Relaxed structures: P42/mnm IrO2(101) on C2/m Al2O3(100)

2 cells of IrO2(101) on 3 of Al2O3(100), with [10-1] along [001]; the film is strained by +2.5% and −2.6% in the plane and +0.1% along its normal. The learned potential PET-MAD placed the film on the substrate, for up to three pairs of terminations. DFT then relaxed up to 6 Å on each side of the interface, with the rest of the substrate held and the rest of the film rigid, and the same atoms of each slab alone.

The strained slab of P42/mnm IrO2(101) alone (20 Ir and 40 O atoms), relaxed in r2SCAN+rVV10:
60
Lattice="0 5.6097 0 -8.7086 0 0 0 0 25.6" pbc="T T F"
O -6.376 1.305 6.868
O -2.022 1.305 6.868
O -6.788 4.109 6.867
O -2.433 4.109 6.868
Ir -7.562 0.026 7.645
Ir -3.208 0.026 7.645
Ir -5.601 2.831 7.645
Ir -1.246 2.831 7.645
O -8.553 1.658 8.418
O -4.198 1.658 8.418
O -4.611 4.463 8.417
O -0.257 4.463 8.417
O -6.815 0.306 9.436
O -2.461 0.306 9.436
O -6.348 3.111 9.436
O -1.994 3.111 9.436
Ir -7.691 1.907 10.204
Ir -3.337 1.907 10.204
Ir -5.472 4.712 10.204
Ir -1.117 4.712 10.204
O -4.631 0.709 11.03
O -0.276 0.709 11.03
O -8.532 3.514 11.03
O -4.178 3.514 11.03
O -6.807 2.119 11.99
O -2.453 2.119 11.99
O -6.356 4.924 11.99
O -2.002 4.924 11.99
Ir -5.492 0.918 12.802
Ir -1.138 0.918 12.802
Ir -7.671 3.723 12.802
Ir -3.317 3.723 12.802
O -4.607 2.517 13.623
O -0.253 2.517 13.623
O -8.557 5.322 13.622
O -4.202 5.322 13.622
O -6.366 1.144 14.574
O -2.012 1.144 14.574
O -6.802 3.95 14.575
O -2.447 3.95 14.575
Ir -5.514 2.748 15.403
Ir -1.16 2.748 15.403
Ir -7.653 5.553 15.404
Ir -3.299 5.553 15.404
O -8.532 1.549 16.188
O -4.178 1.549 16.188
O -4.631 4.35 16.19
O -0.277 4.35 16.19
O -6.784 0.191 17.183
O -2.43 0.191 17.183
O -6.387 2.995 17.181
O -2.033 2.995 17.181
Ir -7.794 1.813 17.978
Ir -3.439 1.813 17.978
Ir -5.376 4.617 17.978
Ir -1.022 4.617 17.978
O -4.613 0.538 18.797
O -0.259 0.538 18.797
O -8.56 3.343 18.794
O -4.205 3.343 18.794
